Relaxed surfaces of Cr2Ti3Ge3 (P63/mcm)

Miller indices refer to the conventional cell with roughly a = 7.4 Å, c = 5.1 Å. A slab's termination, or an adsorbate's site, needn't be the most stable one. Unless it was free, the lattice is the bulk crystal's, which may come from another functional.

A (0001) slab (12 Cr, 18 Ge and 18 Ti atoms, net moment 1.2 μB), relaxed in r2SCAN:
48
Lattice="7.4139 0 0 -3.707 6.4207 0 0 0 29.9274" pbc="T T F"
Cr 0 4.28 7.56
Ge 2.978 0.11 8.424
Ge 5.829 2.524 8.424
Ge 2.313 3.786 8.424
Ti 0.862 1.566 8.805
Ti -2.782 4.891 8.805
Ti 1.92 6.384 8.805
Cr 3.707 2.14 9.803
Cr 0 4.28 9.943
Ti -0.905 1.581 11.125
Ti 2.79 4.847 11.125
Ti -1.885 6.414 11.125
Ge 4.471 0.02 11.169
Ge 1.489 2.539 11.169
Ge 5.161 3.862 11.169
Cr 3.707 2.14 12.434
Cr 0 4.28 12.455
Ge 2.933 0 13.697
Ti 5.616 0.001 13.687
Ti 0.9 1.557 13.687
Ge -1.467 2.54 13.697
Ge 2.241 3.88 13.697
Ti 4.605 4.863 13.687
Cr 3.707 2.14 14.955
Cr 0 4.28 14.972
Ge 4.481 0 16.23
Ti -0.898 1.557 16.24
Ge 1.466 2.541 16.23
Ge -2.24 3.88 16.23
Ti 2.807 4.864 16.24
Ti -1.909 6.42 16.24
Cr 3.707 2.14 17.473
Cr 0 4.28 17.494
Ti 5.592 0.007 18.802
Ti 0.917 1.574 18.802
Ge -1.454 2.559 18.758
Ge 2.218 3.882 18.758
Ti 4.612 4.84 18.802
Ge -0.764 6.4 18.758
Cr 3.707 2.14 19.985
Cr 0 4.28 20.124
Ti 1.787 0.037 21.123
Ti 6.489 1.529 21.123
Ti 2.845 4.855 21.123
Ge 1.394 2.635 21.503
Ge -2.122 3.896 21.503
Ge 0.729 6.31 21.503
Cr 3.707 2.14 22.367

A (0001) slab (12 Cr, 18 Ge and 18 Ti atoms, net moment 3.5 μB), relaxed in r2SCAN with the first 16 atoms held:
48
Lattice="7.4139 0 0 -3.707 6.4207 0 0 0 28.6584" pbc="T T F"
Cr 3.707 2.14 12.426
Cr 0 4.28 12.426
Ge 2.936 0 13.695
Ti 5.611 0 13.695
Ti 0.902 1.562 13.695
Ge -1.468 2.542 13.695
Ge 2.239 3.878 13.695
Ti -2.805 4.859 13.695
Cr 3.707 2.14 14.964
Cr 0 4.28 14.964
Ti 1.803 0 16.233
Ge 4.478 0 16.233
Ti -0.902 1.562 16.233
Ge 1.468 2.542 16.233
Ge -2.239 3.878 16.233
Ti 2.805 4.859 16.233
Cr 3.707 2.14 7.37
Cr 0 4.28 7.37
Ge 2.943 0 8.432
Ge -1.472 2.549 8.432
Ge 2.235 3.872 8.432
Ti 5.627 0 8.799
Ti 0.893 1.547 8.799
Ti -2.814 4.873 8.799
Cr 3.707 2.14 9.881
Cr 0 4.28 9.881
Ti 1.826 0 11.105
Ti -0.913 1.582 11.105
Ti 2.794 4.839 11.105
Ge 4.48 0 11.18
Ge 1.467 2.541 11.18
Ge -2.24 3.88 11.18
Cr 3.707 2.14 17.506
Cr 0 4.28 17.506
Ge 2.964 0 18.767
Ti 5.627 0 18.755
Ti 0.893 1.548 18.755
Ge -1.482 2.567 18.767
Ge 2.225 3.854 18.767
Ti -2.813 4.873 18.755
Cr 3.707 2.14 20.132
Cr 0 4.28 20.132
Ti 1.774 0 21.131
Ti -0.887 1.537 21.131
Ti 2.82 4.884 21.131
Ge 4.472 0 21.353
Ge 1.471 2.548 21.353
Ge -2.236 3.873 21.353

A (10-10) slab (8 Cr, 12 Ge and 12 Ti atoms, net moment 1.5 μB), relaxed in r2SCAN:
32
Lattice="5.0758 0 0 0 7.4139 0 0 0 26.2055" pbc="T T F"
Ge 3.818 1.512 7.263
Ge 1.258 5.902 7.263
Cr 0 3.707 7.803
Cr 2.538 3.707 7.804
Ti 1.258 0.952 8.047
Ti 3.818 6.462 8.047
Ti 3.808 1.748 9.891
Ge 1.269 2.847 9.859
Ge 3.807 4.567 9.859
Ti 1.268 5.666 9.891
Ti 1.267 0.893 11.474
Ti 3.809 6.521 11.474
Cr 0 3.707 11.993
Cr 2.538 3.707 11.997
Ge 3.805 1.468 12.432
Ge 1.271 5.946 12.432
Ge 1.271 2.239 13.773
Ge 3.805 5.175 13.773
Cr 0 0 14.212
Cr 2.538 0 14.209
Ti 3.809 2.814 14.732
Ti 1.267 4.6 14.732
Ge 3.807 0.86 16.347
Ti 1.268 1.959 16.314
Ti 3.808 5.455 16.314
Ge 1.269 6.554 16.347
Ti 3.818 2.755 18.159
Ti 1.258 4.659 18.159
Cr 0 0 18.402
Cr 2.538 0 18.401
Ge 1.258 2.195 18.943
Ge 3.818 5.219 18.943

A (11-22) slab (20 Cr, 30 Ge and 30 Ti atoms, net moment 8.6 μB), relaxed in r2SCAN:
80
Lattice="8.985 0 0 0 12.8413 0 0 0 24.2993" pbc="T T F"
Ge 0.277 0 7.318
Ti 4.841 1.497 7.637
Ge 8.66 3.903 7.634
Ge 8.66 8.938 7.634
Ti 4.841 11.345 7.637
Cr 1.546 2.13 7.953
Ge 3.549 3.833 7.982
Cr 6.128 4.191 8.003
Cr 6.128 8.65 8.003
Ge 3.549 9.009 7.982
Cr 1.546 10.711 7.953
Ti 8.472 6.421 8.141
Ti 3.684 6.421 8.437
Ge 2.937 0 8.465
Ti 7.638 1.582 8.504
Ti 7.638 11.26 8.504
Ge 6.176 6.421 9.355
Ti 1.591 4.814 9.462
Ti 1.591 8.027 9.462
Ge 5.682 2.527 9.912
Ge 5.682 10.314 9.912
Cr 3.079 2.137 10.004
Cr 3.079 10.704 10.004
Ti 0.744 0 10.083
Ti 5.399 0 10.052
Cr 7.572 4.314 10.08
Cr 7.572 8.527 10.08
Ge 0.466 2.538 10.275
Ge 0.466 10.303 10.275
Ti 4.53 4.824 10.593
Ti 4.53 8.017 10.593
Ge 8.981 6.421 10.71
Ge 3.13 0 11.48
Ti 7.537 1.544 11.664
Ti 7.537 11.297 11.664
Ge 2.56 3.869 11.899
Ge 2.56 8.972 11.899
Cr 4.492 2.118 12.15
Cr 0 4.264 12.15
Ti 2.341 6.421 12.094
Cr 0 8.577 12.15
Cr 4.492 10.723 12.15
Ti 6.644 6.421 12.205
Ge 6.425 3.869 12.4
Ge 6.425 8.972 12.4
Ti 1.448 1.544 12.636
Ti 1.448 11.297 12.636
Ge 5.855 0 12.82
Ge 0.004 6.421 13.589
Ti 4.455 4.824 13.707
Ti 4.455 8.017 13.707
Ge 8.519 2.538 14.024
Ge 8.519 10.303 14.024
Ti 3.586 0 14.247
Ti 8.241 0 14.216
Cr 1.413 4.314 14.219
Cr 1.413 8.527 14.219
Cr 5.906 2.137 14.296
Cr 5.906 10.704 14.296
Ge 3.303 2.527 14.387
Ge 3.303 10.314 14.387
Ti 7.394 4.814 14.837
Ti 7.394 8.027 14.837
Ge 2.809 6.421 14.944
Ge 6.048 0 15.834
Ti 1.347 1.582 15.796
Ti 1.347 11.26 15.796
Ti 5.301 6.421 15.863
Ti 0.513 6.421 16.158
Cr 7.439 2.13 16.347
Ge 5.436 3.833 16.317
Cr 2.857 4.191 16.296
Cr 2.857 8.65 16.296
Ge 5.436 9.009 16.317
Cr 7.439 10.711 16.347
Ti 4.144 1.497 16.662
Ge 0.325 3.903 16.665
Ge 0.325 8.938 16.665
Ti 4.144 11.345 16.662
Ge 8.708 0 16.981

A (10-11) slab (12 Cr, 18 Ge and 18 Ti atoms, net moment 5.5 μB), relaxed in r2SCAN:
48
Lattice="7.4139 0 0 3.707 8.1846 0 0 0 26.6994" pbc="T T F"
Ti 2.822 1.586 7.653
Ge 5.255 0.731 7.875
Cr 7.557 6.718 8.068
Ge 6.705 4.246 8.252
Ti 9.306 4.271 8.486
Ge 5.171 7.776 8.593
Cr 7.504 1.79 8.714
Ti 4.648 3.038 9.329
Ti 10.203 7.125 9.414
Cr 3.681 0.138 10.01
Ge 2.264 2.316 10.061
Ti 5.485 5.815 10.275
Ge 8.187 5.842 10.39
Cr 7.407 3.383 10.703
Ge 5.941 1.218 10.759
Ti 0.893 0.413 11.352
Ti 2.825 4.652 11.354
Ge 5.181 3.852 11.929
Cr 3.742 1.669 12.053
Ge 6.633 7.383 12.319
Ti 9.318 7.424 12.369
Cr 7.426 4.924 12.692
Ge 1.472 2.759 12.759
Ti 4.609 6.185 13.334
Ti 6.512 1.999 13.365
Ge 9.649 5.426 13.94
Cr 3.695 3.26 14.007
Ti 1.803 0.761 14.33
Ge 4.488 0.802 14.38
Cr 7.379 6.516 14.647
Ge 5.939 4.332 14.77
Ti 8.296 3.533 15.345
Ti 10.228 7.772 15.347
Ge 5.18 6.967 15.941
Cr 3.714 4.802 15.996
Ge 2.934 2.343 16.31
Ti 5.635 2.369 16.424
Ge 8.856 5.869 16.639
Cr 7.44 8.046 16.689
Ti 0.918 1.06 17.285
Ti 6.473 5.147 17.37
Cr 3.617 6.395 17.986
Ge 5.95 0.409 18.107
Ti 1.815 3.914 18.213
Ge 4.416 3.938 18.447
Cr 3.564 1.467 18.631
Ge 5.866 7.453 18.824
Ti 8.299 6.598 19.047
